Relaxed point defects in Zr2N2Se (P-3m1)

Each is one defect in a periodic cell, named by the atoms that it adds and removes. Nearby atoms may have rearranged, and its site needn't be the most stable one. Unless it was free, the lattice is the bulk crystal's, which may come from another functional.

One N vacancy (N23Se12Zr24, charge +3), loosely relaxed in r2SCAN:
59
Lattice="7.2987 0 -6.6553 -3.6493 6.3208 -6.6553 3.6493 6.3208 6.6553" pbc="T T T"
N 5.497 5.212 -9.114
N 1.74 5.26 -9.096
Zr 3.622 4.219 -8.676
Zr 5.66 7.235 -8.582
Zr 1.607 7.28 -8.577
Se 3.644 6.409 -6.824
Se 5.4 9.429 -6.841
Se 1.834 3.193 -6.655
Se 5.451 3.201 -6.658
Se 7.272 12.607 -6.657
Se -0.089 6.322 -6.611
Zr 7.296 2.109 -4.907
Zr 3.668 2.149 -4.604
Zr -1.864 5.266 -4.611
Zr 1.814 5.269 -4.639
Zr 5.515 5.254 -4.587
Zr -0.03 8.401 -4.587
Zr 3.653 8.432 -4.646
Zr 7.304 8.423 -4.638
Zr 5.468 11.632 -4.584
N -0.009 4.224 -4.219
N 3.686 4.255 -4.207
N 1.832 7.374 -4.24
N 5.473 7.382 -4.242
N 3.647 10.535 -4.24
N 7.241 10.55 -4.21
N 5.626 1.167 -4.016
N 7.319 4.037 -4.026
N -1.998 7.455 -4.023
N 0 2.111 -2.478
N 3.586 2.116 -2.455
N 1.84 5.256 -2.473
N 9.159 5.322 -2.455
N 3.651 8.431 -2.476
N 7.303 8.451 -2.472
N 1.803 11.584 -2.473
N 5.505 5.347 -2.443
N 0.053 8.362 -2.446
Zr 1.78 1.042 -2.05
Zr 0.029 4.183 -2.051
Zr 9.134 7.42 -2.05
Zr 3.664 4.238 -2.023
Zr 1.877 7.348 -2.03
Zr 5.472 7.433 -2.027
Zr 0.009 10.506 -2.024
Zr 3.595 10.506 -2.03
Zr 7.328 4.449 -1.927
Se 5.556 3.127 -0.17
Se 1.867 3.163 0.001
Se 0.04 6.254 0.04
Se 3.672 6.297 0.003
Se 7.347 6.398 0.05
Se 1.789 9.479 0.005
Zr 1.851 5.24 2.05
Zr 5.476 5.281 2.017
Zr 3.651 8.43 1.989
N 3.664 4.16 2.45
N 1.821 7.365 2.436
N 5.488 7.378 2.436

One N vacancy (N23Se12Zr24, charge +1), loosely relaxed in r2SCAN:
59
Lattice="7.2987 0 -6.6553 -3.6493 6.3208 -6.6553 3.6493 6.3208 6.6553" pbc="T T T"
N 1.792 5.274 -9.108
N 5.485 5.256 -9.115
Zr 3.638 4.225 -8.679
Zr 5.515 7.337 -8.651
Zr 1.775 7.355 -8.649
Se 1.829 3.177 -6.654
Se 5.47 3.176 -6.659
Se 3.649 6.369 -6.729
Se 5.435 9.455 -6.735
Se -0.032 6.332 -6.64
Se 7.305 6.293 -6.634
Zr 7.3 2.111 -4.73
Zr 3.66 2.121 -4.615
Zr -1.838 5.269 -4.621
Zr 1.824 5.272 -4.633
Zr 5.488 5.266 -4.611
Zr -0.015 8.42 -4.616
Zr 3.651 8.429 -4.635
Zr 7.302 8.429 -4.636
Zr 5.47 11.607 -4.615
N -0.001 4.22 -4.208
N 3.668 4.229 -4.201
N 1.823 7.376 -4.215
N 5.474 7.38 -4.214
N 3.647 10.534 -4.215
N 7.276 10.547 -4.207
N 5.544 1.103 -4.124
N 7.3 4.131 -4.124
N -1.902 7.41 -4.128
N -0.002 2.109 -2.466
N 3.636 2.108 -2.456
N 1.835 5.266 -2.462
N 9.128 5.281 -2.457
N 0.007 8.4 -2.454
N 3.65 8.43 -2.463
N 7.301 8.446 -2.464
N 1.815 11.589 -2.464
N 5.492 5.297 -2.45
Zr 1.812 1.054 -2.034
Zr 0.011 4.207 -2.036
Zr 3.658 4.22 -2.021
Zr 7.307 4.275 -1.993
Zr 1.837 7.368 -2.029
Zr 5.477 7.394 -2.027
Zr 9.122 7.387 -2.035
Zr 0.001 10.52 -2.027
Zr 3.629 10.529 -2.028
Se 5.519 3.14 -0.072
Se 1.84 3.16 -0.004
Se 3.657 6.316 0.003
Se 7.319 6.349 0.022
Se 10.936 6.312 -0.004
Se 1.812 9.479 -0.001
Zr 1.831 5.254 2.039
Zr 5.477 5.276 2.021
Zr 3.649 8.431 2.015
N 1.821 7.366 2.448
N 5.48 7.378 2.45
N 3.653 4.193 2.454

One N vacancy (N23Se12Zr24, charge +2, atomic moments summing to 0.5 μB), loosely relaxed in r2SCAN:
59
Lattice="7.2987 0 -6.6553 -3.6493 6.3208 -6.6553 3.6493 6.3208 6.6553" pbc="T T T"
N 5.488 5.245 -9.114
N 1.773 5.274 -9.103
Zr 3.631 4.218 -8.676
Zr 1.709 7.327 -8.62
Zr 5.573 7.301 -8.622
Se 3.647 6.381 -6.76
Se 5.425 9.45 -6.767
Se 1.833 3.185 -6.654
Se 5.463 3.188 -6.66
Se 7.282 12.626 -6.661
Se -0.052 6.331 -6.632
Zr 7.293 2.109 -4.822
Zr 3.665 2.138 -4.614
Zr -1.85 5.274 -4.618
Zr 1.815 5.269 -4.635
Zr 5.502 5.258 -4.603
Zr -0.019 8.409 -4.605
Zr 3.652 8.435 -4.637
Zr 7.3 8.424 -4.636
Zr 5.474 11.615 -4.604
N -0.009 4.22 -4.212
N 3.676 4.244 -4.2
N 1.829 7.374 -4.222
N 5.471 7.378 -4.222
N 3.648 10.539 -4.222
N 7.266 10.547 -4.206
N 5.576 1.129 -4.088
N 7.311 4.086 -4.089
N -1.946 7.435 -4.091
N 0.003 2.11 -2.472
N 3.619 2.111 -2.457
N 1.836 5.258 -2.466
N 9.134 5.298 -2.457
N 3.648 8.432 -2.466
N 7.302 8.444 -2.466
N 1.809 11.583 -2.468
N 5.505 5.317 -2.447
N 0.025 8.384 -2.45
Zr 1.801 1.046 -2.041
Zr 0.014 4.197 -2.042
Zr 3.662 4.23 -2.02
Zr 7.316 4.338 -1.964
Zr 1.854 7.356 -2.027
Zr 5.471 7.411 -2.024
Zr 9.13 7.403 -2.041
Zr 0.001 10.516 -2.023
Zr 3.618 10.522 -2.027
Se 5.531 3.135 -0.107
Se 1.849 3.158 -0.003
Se 0.014 6.28 0.023
Se 3.664 6.307 0.003
Se 7.329 6.361 0.03
Se 1.802 9.479 0.003
Zr 1.84 5.252 2.041
Zr 5.472 5.276 2.02
Zr 3.654 8.427 2.003
N 1.821 7.368 2.444
N 5.489 7.377 2.444
N 3.653 4.175 2.454

One Se vacancy (N24Se11Zr24, charge +2), loosely relaxed in r2SCAN:
59
Lattice="7.2987 0 -6.6553 -3.6493 6.3208 -6.6553 3.6493 6.3208 6.6553" pbc="T T T"
N 5.511 5.227 -9.09
N 1.774 5.256 -9.089
N 3.667 8.477 -9.089
Zr 3.634 4.23 -8.68
Zr 5.465 7.348 -8.679
Zr 1.851 7.376 -8.678
Se 5.537 3.096 -6.655
Se -0.083 6.303 -6.656
Se 3.649 6.32 -6.681
Se 5.503 9.563 -6.657
Zr 3.709 2.124 -4.677
Zr -0.012 8.371 -4.679
Zr 7.26 8.468 -4.676
Zr 7.312 2.18 -4.55
Zr -1.765 5.221 -4.551
Zr 1.84 5.242 -4.63
Zr 5.495 5.289 -4.629
Zr 3.623 8.429 -4.631
Zr 5.407 11.56 -4.551
N 5.568 1.01 -4.251
N -1.91 7.312 -4.251
N 0.038 4.143 -4.164
N 3.68 4.22 -4.216
N 7.346 4.281 -4.162
N 1.817 7.345 -4.217
N 5.457 7.393 -4.215
N 3.572 10.534 -4.164
N 7.288 10.633 -4.249
N 3.728 2.11 -2.503
N 1.844 5.24 -2.453
N 5.493 5.296 -2.451
N -0.037 8.36 -2.506
N 3.619 8.426 -2.452
N 7.264 8.49 -2.503
N 0.026 2.006 -2.419
N 9.207 5.337 -2.416
N 1.73 11.621 -2.417
Zr 1.903 1.068 -2.115
Zr 9.075 7.429 -2.114
Zr -0.021 10.46 -2.115
Zr 0.037 4.171 -1.991
Zr 3.685 4.217 -2.037
Zr 7.319 4.261 -1.989
Zr 1.811 7.343 -2.039
Zr 5.455 7.399 -2.038
Zr 3.597 10.524 -1.99
Se 1.801 3.078 -0.009
Se 5.476 3.16 -0.006
Se 0.003 6.321 -0.006
Se 3.652 6.32 0.011
Se 7.385 6.335 -0.011
Se 1.768 9.541 -0.012
Se 5.476 9.481 -0.006
Zr 1.843 5.298 2.013
Zr 5.444 5.264 2.01
Zr 3.674 8.401 2.013
N 3.634 4.156 2.422
N 1.789 7.419 2.424
N 5.536 7.383 2.422

One Se vacancy (N24Se11Zr24, charge +1, atomic moments summing to 0.4 μB), loosely relaxed in r2SCAN:
59
Lattice="7.2987 0 -6.6553 -3.6493 6.3208 -6.6553 3.6493 6.3208 6.6553" pbc="T T T"
N 5.497 5.242 -9.109
N 1.797 5.262 -9.11
N 3.664 8.457 -9.106
Zr 3.639 4.222 -8.69
Zr 1.841 7.375 -8.687
Zr 5.472 7.358 -8.69
Se 5.514 3.113 -6.657
Se -0.062 6.31 -6.659
Se 3.65 6.322 -6.677
Se 5.498 9.541 -6.659
Zr 3.678 2.11 -4.653
Zr -0.01 8.403 -4.658
Zr 7.287 8.447 -4.655
Zr 7.312 2.138 -4.599
Zr -1.803 5.241 -4.601
Zr 1.836 5.25 -4.63
Zr 5.489 5.281 -4.63
Zr 3.633 8.427 -4.636
Zr 5.443 11.582 -4.606
N 5.53 1.038 -4.233
N 0.019 4.179 -4.181
N 3.672 4.213 -4.211
N 7.322 4.245 -4.179
N -1.868 7.334 -4.236
N 1.819 7.355 -4.214
N 5.466 7.388 -4.211
N 3.617 10.535 -4.187
N 7.291 10.588 -4.234
N 3.688 2.102 -2.481
N 1.839 5.254 -2.456
N 5.481 5.285 -2.454
N -0.022 8.394 -2.488
N 3.634 8.424 -2.457
N 7.286 8.464 -2.486
N 0.008 2.052 -2.433
N 9.174 5.301 -2.432
N 1.776 11.607 -2.435
Zr 1.858 1.063 -2.062
Zr 9.103 7.394 -2.066
Zr -0.002 10.501 -2.067
Zr 0.021 4.192 -2.012
Zr 3.668 4.208 -2.032
Zr 7.311 4.241 -2.009
Zr 1.813 7.362 -2.037
Zr 5.472 7.39 -2.037
Zr 3.623 10.526 -2.015
Se 1.805 3.098 -0.008
Se 5.476 3.159 -0.006
Se 0.002 6.32 -0.006
Se 3.652 6.318 0.008
Se 7.367 6.329 -0.009
Se 1.789 9.528 -0.01
Se 5.476 9.48 -0.006
Zr 1.829 5.279 2.023
Zr 5.467 5.264 2.02
Zr 3.662 8.422 2.023
N 3.641 4.186 2.439
N 1.808 7.395 2.442
N 5.503 7.378 2.443

One Zr vacancy (N24Se12Zr23, charge -4), loosely relaxed in r2SCAN:
59
Lattice="7.2987 0 -6.6553 -3.6493 6.3208 -6.6553 3.6493 6.3208 6.6553" pbc="T T T"
N 1.875 5.215 -9.103
N 5.454 5.249 -9.1
N 3.656 8.434 -9.003
Zr 1.868 7.381 -8.789
Zr 5.45 7.407 -8.782
Zr 3.678 4.171 -8.671
Se 5.445 3.155 -6.698
Se 0.042 6.313 -6.701
Se 3.635 6.304 -6.634
Se 5.495 9.479 -6.632
Zr 3.665 2.08 -4.626
Zr -1.805 5.298 -4.623
Zr 1.815 5.276 -4.619
Zr 5.465 5.252 -4.634
Zr -0.005 8.445 -4.63
Zr 3.651 8.431 -4.649
Zr 7.296 8.418 -4.619
Zr 5.494 11.592 -4.632
N 5.277 0.92 -4.195
N 0.003 4.199 -4.191
N 3.593 4.207 -4.2
N 7.281 4.469 -4.19
N -1.591 7.265 -4.186
N 1.833 7.385 -4.203
N 5.456 7.368 -4.206
N 3.661 10.523 -4.205
N 7.33 10.49 -4.198
N 1.788 5.306 -2.458
N 3.651 8.429 -2.463
N 7.282 8.377 -2.46
N 1.882 11.606 -2.457
N 0 2.109 -2.448
N 3.644 2.129 -2.445
N 5.393 5.251 -2.446
N 9.151 5.263 -2.443
N 0.03 8.506 -2.445
Zr 7.28 4.178 -2.13
Zr 1.834 1.072 -1.99
Zr -0.021 4.213 -1.992
Zr 3.592 4.204 -2.016
Zr 5.457 7.339 -2.039
Zr 1.803 7.405 -2.035
Zr 9.133 7.355 -1.994
Zr 3.687 10.538 -2.036
Zr 0.024 10.587 -2.012
Se 1.829 3.186 -0.034
Se 5.466 3.18 0.027
Se 3.641 6.348 -0.005
Se 7.272 6.293 -0.043
Se -0.009 6.359 -0.048
Se 1.857 9.481 -0.005
Se 5.456 9.461 -0.007
Se 0.023 12.626 -0.037
Zr 1.797 5.271 2.029
Zr 5.487 5.273 2.039
Zr 3.652 8.429 2.045
N 3.673 4.266 2.459
N 1.832 7.391 2.464
N 5.458 7.378 2.465

One interstitial N atom (N25Se12Zr24, charge +1), loosely relaxed in r2SCAN:
61
Lattice="7.2987 0 -6.6553 -3.6493 6.3208 -6.6553 3.6493 6.3208 6.6553" pbc="T T T"
N 1.78 5.2 -9.133
N 5.543 5.21 -9.117
N 3.723 7.766 -8.934
Zr 3.649 4.24 -8.705
Zr 5.727 7.226 -8.593
Zr 1.631 7.271 -8.642
Se 5.448 9.469 -6.758
Se 7.299 0.01 -6.653
Se 1.845 3.184 -6.659
Se 5.498 3.181 -6.652
Se -0.036 6.314 -6.645
Se 3.674 6.297 -6.634
Zr 7.276 2.099 -4.755
Zr 3.658 8.427 -4.661
Zr 3.65 2.119 -4.627
Zr -1.8 5.277 -4.634
Zr 1.861 5.267 -4.637
Zr 5.505 5.285 -4.621
Zr 0.008 8.427 -4.617
Zr 7.323 8.465 -4.646
Zr 5.468 11.59 -4.641
N 5.452 1.041 -4.211
N 0.037 4.216 -4.224
N 3.709 4.221 -4.197
N 1.846 7.357 -4.218
N 5.507 7.415 -4.233
N 3.636 10.527 -4.24
N 7.318 10.579 -4.219
N 7.336 4.162 -4.14
N -1.86 7.415 -4.15
N 0.011 2.118 -2.479
N 3.558 2.118 -2.469
N 1.868 5.248 -2.463
N 5.472 5.37 -2.46
N 9.177 5.353 -2.455
N 0.092 8.414 -2.453
N 3.66 8.433 -2.478
N 7.316 8.482 -2.473
N 1.815 11.581 -2.47
N 6.735 2.524 -2.266
Zr 1.791 1.041 -2.047
Zr 0.054 4.182 -2.043
Zr 3.674 4.214 -2.038
Zr 1.89 7.351 -2.036
Zr 5.482 7.445 -2.041
Zr 9.143 7.441 -2.047
Zr 0.014 10.531 -2.027
Zr 3.62 10.514 -2.047
Zr 7.313 4.519 -1.931
Se 1.829 3.146 0.014
Se 5.44 3.164 0.026
Se 0.087 6.28 0.036
Se 3.666 6.315 -0.003
Se 7.309 6.419 0.015
Se 1.825 9.488 -0.004
Zr 1.856 5.267 2.039
Zr 5.47 5.267 2.014
Zr 3.659 8.432 1.985
N 1.826 7.396 2.436
N 5.463 7.362 2.432
N 3.645 4.195 2.467

One interstitial N atom (N25Se12Zr24, charge -3), loosely relaxed in r2SCAN:
61
Lattice="7.2987 0 -6.6553 -3.6493 6.3208 -6.6553 3.6493 6.3208 6.6553" pbc="T T T"
N 3.652 6.32 -9.987
N 1.68 5.162 -9.044
N 5.641 5.191 -9.05
N 3.632 8.607 -9.049
Zr 3.661 4.34 -8.772
Zr 1.926 7.299 -8.774
Zr 5.348 7.316 -8.768
Se 5.476 3.16 -6.656
Se 0.003 6.322 -6.656
Se 5.477 9.482 -6.656
Se 3.651 6.32 -6.63
Zr 3.583 2.149 -4.643
Zr 5.485 5.246 -4.638
Zr 1.809 5.275 -4.636
Zr 7.302 8.347 -4.643
Zr 3.67 8.447 -4.635
Zr 0.073 8.467 -4.645
Zr 7.291 1.982 -4.544
Zr -1.919 5.343 -4.542
Zr 5.605 11.645 -4.546
N 5.312 1.129 -4.265
N -1.676 7.479 -4.27
N 7.323 10.356 -4.266
N 0.024 4.198 -4.205
N 3.643 4.24 -4.205
N 7.307 4.235 -4.205
N 1.857 7.372 -4.206
N 5.457 7.35 -4.206
N 3.632 10.528 -4.202
N 0.01 2.08 -2.454
N 3.633 2.122 -2.453
N 1.852 5.284 -2.46
N 5.455 5.28 -2.461
N 9.147 5.29 -2.454
N 0.021 8.434 -2.457
N 3.651 8.403 -2.459
N 7.296 8.406 -2.454
N 1.798 11.592 -2.453
Zr 1.846 1.047 -2.023
Zr 0.073 4.171 -2.015
Zr 3.656 4.202 -2.032
Zr 7.301 4.294 -2.016
Zr 1.813 7.376 -2.032
Zr 5.481 7.381 -2.033
Zr 9.117 7.394 -2.022
Zr -0.013 10.515 -2.024
Zr 3.58 10.495 -2.013
Se 1.833 3.16 -0.003
Se 5.479 3.166 -0.005
Se 0.007 6.315 -0.001
Se 3.651 6.32 -0.001
Se 7.297 6.328 -0.004
Se 1.824 9.472 0
Se 5.471 9.48 -0.001
Zr 1.825 5.258 2.029
Zr 5.492 5.267 2.029
Zr 3.647 8.438 2.028
N 3.655 4.238 2.455
N 1.849 7.36 2.457
N 5.452 7.359 2.456
Se 3.653 6.32 6.626

One interstitial Se atom (N24Se13Zr24, charge -2), loosely relaxed in r2SCAN:
61
Lattice="7.2987 0 -6.6553 -3.6493 6.3208 -6.6553 3.6493 6.3208 6.6553" pbc="T T T"
Se 3.653 6.33 -9.985
N 5.683 5.162 -9.052
N 3.632 8.662 -9.054
N 1.637 5.131 -9.042
Zr 3.651 4.144 -8.696
Zr 1.761 7.397 -8.692
Zr 5.524 7.406 -8.685
Se 5.477 3.159 -6.653
Se 0.007 6.319 -6.66
Se 3.655 6.321 -6.653
Se 5.475 9.48 -6.658
Zr 3.554 2.152 -4.637
Zr 7.3 2.181 -4.626
Zr -1.752 5.243 -4.623
Zr 1.853 5.283 -4.647
Zr 5.458 5.282 -4.648
Zr 7.313 8.325 -4.636
Zr 3.658 8.406 -4.647
Zr 0.087 8.485 -4.645
Zr 5.428 11.552 -4.627
N 5.261 1.147 -4.261
N -1.624 7.499 -4.277
N 7.319 10.306 -4.261
N 0.083 4.176 -4.226
N 3.655 4.245 -4.212
N 7.297 4.301 -4.227
N 1.855 7.366 -4.212
N 5.45 7.361 -4.21
N 3.582 10.485 -4.218
N 1.866 5.298 -2.465
N 5.433 5.288 -2.466
N 9.155 5.28 -2.45
N 3.649 8.384 -2.463
N 0 2.077 -2.447
N 3.573 2.144 -2.434
N 7.308 8.343 -2.432
N 0.07 8.476 -2.44
N 1.803 11.596 -2.447
Zr 1.802 1.038 -2.01
Zr 0.098 4.168 -2.023
Zr 3.646 4.227 -2.035
Zr 7.289 4.321 -2.024
Zr 1.836 7.369 -2.034
Zr 5.463 7.364 -2.035
Zr 9.144 7.358 -2.011
Zr 3.571 10.475 -2.013
Zr 0 10.556 -2.012
Se 1.834 3.18 0.016
Se 5.466 3.172 -0.025
Se 0.017 6.323 -0.023
Se 3.651 6.32 -0.002
Se 7.28 6.317 0.016
Se 1.839 9.469 0.021
Se 5.471 9.464 -0.016
Zr 1.844 5.28 2.03
Zr 5.467 5.273 2.031
Zr 3.657 8.414 2.031
N 3.655 4.257 2.46
N 5.437 7.344 2.464
N 1.869 7.355 2.461
Se 3.648 6.32 6.649

One interstitial Se atom (N24Se13Zr24, charge -1, atomic moments summing to 0.8 μB), loosely relaxed in r2SCAN:
61
Lattice="7.2987 0 -6.6553 -3.6493 6.3208 -6.6553 3.6493 6.3208 6.6553" pbc="T T T"
Se 3.656 6.326 -9.989
N 5.684 5.143 -9.054
N 1.729 5.211 -9.105
N 3.632 8.67 -9.05
Zr 3.701 4.118 -8.695
Zr 1.765 7.457 -8.688
Zr 5.524 7.402 -8.618
Se 5.476 3.16 -6.656
Se 0.003 6.321 -6.657
Se 3.646 6.332 -6.656
Se 5.477 9.481 -6.657
Zr 5.428 11.558 -4.696
Zr 3.554 2.16 -4.642
Zr 7.251 2.208 -4.624
Zr -1.757 5.181 -4.629
Zr 1.847 5.29 -4.641
Zr 5.448 5.293 -4.646
Zr 7.314 8.317 -4.641
Zr 3.648 8.418 -4.649
Zr 0.035 8.456 -4.626
N 5.267 1.171 -4.261
N 7.322 10.295 -4.265
N 0.088 4.162 -4.225
N 3.643 4.252 -4.208
N 7.287 4.312 -4.222
N -1.724 7.427 -4.21
N 1.83 7.383 -4.204
N 5.438 7.37 -4.207
N 3.624 10.51 -4.224
N 0.01 2.068 -2.45
N 1.861 5.308 -2.461
N 5.431 5.296 -2.464
N 9.167 5.27 -2.453
N 3.645 8.415 -2.469
N 1.826 11.581 -2.455
N 3.569 2.156 -2.433
N 7.316 8.333 -2.437
N 0.029 8.452 -2.435
Zr 1.807 1.032 -2.017
Zr 0.102 4.16 -2.016
Zr 3.641 4.239 -2.027
Zr 7.289 4.327 -2.019
Zr 9.153 7.348 -2.013
Zr 1.832 7.381 -2.027
Zr 5.458 7.371 -2.033
Zr 0.009 10.545 -2.011
Zr 3.619 10.505 -2.032
Se 1.822 3.152 0.042
Se 5.45 3.17 -0.005
Se 0.016 6.315 -0.015
Se 3.652 6.321 -0.002
Se 7.282 6.326 0.01
Se 1.855 9.469 0.001
Se 5.481 9.488 -0.042
Se 0.008 12.63 -0.004
Zr 1.849 5.271 2.028
Zr 5.472 5.261 2.023
Zr 3.661 8.401 2.023
N 3.661 4.226 2.466
N 1.871 7.345 2.46
N 5.443 7.334 2.458

One interstitial Zr atom (N24Se12Zr25, charge +4), loosely relaxed in r2SCAN:
61
Lattice="7.2987 0 -6.6553 -3.6493 6.3208 -6.6553 3.6493 6.3208 6.6553" pbc="T T T"
Se 3.654 6.324 -13.286
Zr 3.645 6.311 -10.448
N 1.894 5.316 -9.216
N 5.402 5.294 -9.226
N 3.656 8.354 -9.226
Zr 3.632 4.081 -8.555
Zr 5.601 7.421 -8.571
Zr 1.728 7.455 -8.554
Se 5.466 3.189 -6.672
Se 0.039 6.321 -6.665
Se 3.655 6.323 -6.66
Se 5.454 9.455 -6.676
Zr 7.312 2.488 -4.879
Zr -1.493 5.064 -4.886
Zr 5.13 11.404 -4.899
Zr 3.675 2.095 -4.614
Zr 1.913 5.255 -4.632
Zr 5.447 5.347 -4.634
Zr -0.019 8.419 -4.618
Zr 3.6 8.365 -4.63
Zr 7.301 8.45 -4.618
N 5.511 1.041 -4.254
N 7.284 10.565 -4.255
N 0.122 4.142 -4.21
N 3.694 4.205 -4.197
N 7.302 4.353 -4.21
N -1.844 7.347 -4.236
N 1.805 7.342 -4.196
N 5.466 7.411 -4.2
N 3.531 10.467 -4.209
N 1.835 5.248 -2.452
N 3.639 8.432 -2.454
N 7.304 8.416 -2.452
N 0.004 2.108 -2.438
N 3.645 2.11 -2.448
N 5.485 5.283 -2.449
N 9.123 5.267 -2.437
N 0.016 8.437 -2.449
N 1.83 11.592 -2.439
Zr 1.81 1.051 -2.028
Zr -0.006 4.223 -2.035
Zr 3.664 4.233 -2.024
Zr 7.295 4.2 -2.036
Zr 1.84 7.353 -2.03
Zr 5.454 7.374 -2.029
Zr 9.138 7.359 -2.028
Zr 3.669 10.538 -2.034
Zr 0.01 10.552 -2.027
Se 1.868 3.186 0.001
Se 5.48 3.171 -0.016
Se 0.009 6.312 -0.026
Se 3.652 6.321 0.005
Se 7.251 6.342 -0.006
Se 1.834 9.438 -0.009
Se 5.466 9.479 -0.021
Zr 1.865 5.335 2.023
Zr 5.401 5.269 2.028
Zr 3.691 8.362 2.023
N 3.63 4.211 2.467
N 1.834 7.394 2.463
N 5.493 7.362 2.465

One interstitial Zr atom (N24Se12Zr25, charge +3, atomic moments summing to 0.8 μB), loosely relaxed in r2SCAN:
61
Lattice="7.2987 0 -6.6553 -3.6493 6.3208 -6.6553 3.6493 6.3208 6.6553" pbc="T T T"
Se 3.653 6.325 -13.282
Zr 3.643 6.309 -10.277
N 1.889 5.311 -9.166
N 5.407 5.28 -9.192
N 3.65 8.362 -9.209
Zr 5.619 7.434 -8.582
Zr 1.68 7.477 -8.554
Zr 3.63 4.028 -8.541
Se 5.468 3.176 -6.673
Se 0.029 6.32 -6.678
Se 3.656 6.323 -6.667
Se 5.462 9.456 -6.69
Zr 7.318 2.432 -4.863
Zr -1.549 5.102 -4.866
Zr 5.228 11.463 -4.866
Zr 3.671 2.096 -4.626
Zr 1.895 5.265 -4.643
Zr 5.45 5.333 -4.642
Zr -0.019 8.417 -4.629
Zr 3.616 8.388 -4.636
Zr 7.305 8.449 -4.627
N 5.488 1.059 -4.228
N 0.101 4.163 -4.217
N 3.678 4.209 -4.211
N 7.306 4.327 -4.222
N -1.826 7.355 -4.244
N 1.815 7.355 -4.211
N 5.468 7.4 -4.208
N 3.57 10.491 -4.213
N 7.298 10.541 -4.221
N 3.601 2.124 -2.452
N 1.829 5.262 -2.466
N 5.48 5.271 -2.465
N 9.124 5.255 -2.451
N 3.647 8.431 -2.464
N 7.303 8.375 -2.45
N 0.041 8.452 -2.459
N -0.007 2.114 -2.446
N 1.836 11.593 -2.447
Zr 1.792 1.051 -2.032
Zr -0.016 4.228 -2.043
Zr 3.647 4.241 -2.039
Zr 7.292 4.192 -2.042
Zr 9.14 7.339 -2.033
Zr 1.849 7.365 -2.042
Zr 5.452 7.359 -2.033
Zr 3.684 10.543 -2.049
Zr 0.021 10.556 -2.037
Se 1.861 3.189 -0.009
Se 5.475 3.174 -0.026
Se 0.011 6.317 -0.029
Se 3.653 6.321 -0.006
Se 7.259 6.331 -0.016
Se 1.831 9.446 -0.008
Se 5.458 9.466 -0.018
Zr 1.865 5.318 2.014
Zr 5.427 5.268 2.026
Zr 3.681 8.376 2.022
N 3.642 4.215 2.454
N 1.834 7.384 2.455
N 5.48 7.362 2.457

N in place of one Se atom (N25Se11Zr24, charge -1), loosely relaxed in r2SCAN:
60
Lattice="7.2987 0 -6.6553 -3.6493 6.3208 -6.6553 3.6493 6.3208 6.6553" pbc="T T T"
N 3.654 6.322 -12.399
N 1.862 5.3 -9.158
N 5.435 5.284 -9.158
N 3.665 8.382 -9.156
Zr 3.642 4.206 -8.709
Zr 1.826 7.384 -8.711
Zr 5.489 7.37 -8.708
Se 5.498 3.115 -6.683
Se -0.045 6.327 -6.679
Se 3.65 6.324 -6.664
Se 5.509 9.526 -6.681
Zr 7.315 1.896 -4.755
Zr -2.013 5.368 -4.756
Zr 5.66 11.706 -4.758
Zr 3.632 2.137 -4.644
Zr 5.489 5.244 -4.641
Zr 1.804 5.265 -4.638
Zr 0.046 8.432 -4.642
Zr 3.664 8.448 -4.639
Zr 7.28 8.395 -4.645
N 5.382 1.127 -4.183
N 0.011 4.172 -4.208
N 3.635 4.233 -4.214
N 7.329 4.24 -4.207
N 5.46 7.342 -4.215
N -1.708 7.426 -4.177
N 1.858 7.37 -4.212
N 7.294 10.415 -4.18
N 3.615 10.543 -4.21
N 3.621 2.142 -2.46
N 5.48 5.241 -2.466
N 1.803 5.273 -2.466
N 0.058 8.437 -2.459
N 3.668 8.444 -2.466
N 7.275 8.384 -2.464
N -0.023 2.049 -2.415
N 9.186 5.277 -2.415
N 1.793 11.636 -2.415
Zr 1.846 1.092 -2.059
Zr -0.039 4.221 -2.078
Zr 7.313 4.174 -2.076
Zr 9.075 7.373 -2.063
Zr 0.025 10.495 -2.059
Zr 3.676 10.562 -2.08
Zr 3.633 4.222 -2.042
Zr 1.844 7.38 -2.039
Zr 5.471 7.351 -2.043
Se 1.8 3.126 -0.014
Se 5.483 3.165 -0.03
Se 0.006 6.313 -0.029
Se 3.655 6.314 -0.012
Se 7.347 6.312 -0.018
Se 1.812 9.524 -0.016
Se 5.469 9.483 -0.031
Zr 1.825 5.246 2.029
Zr 5.498 5.279 2.028
Zr 3.632 8.441 2.027
N 3.673 4.214 2.448
N 1.806 7.358 2.446
N 5.465 7.395 2.446
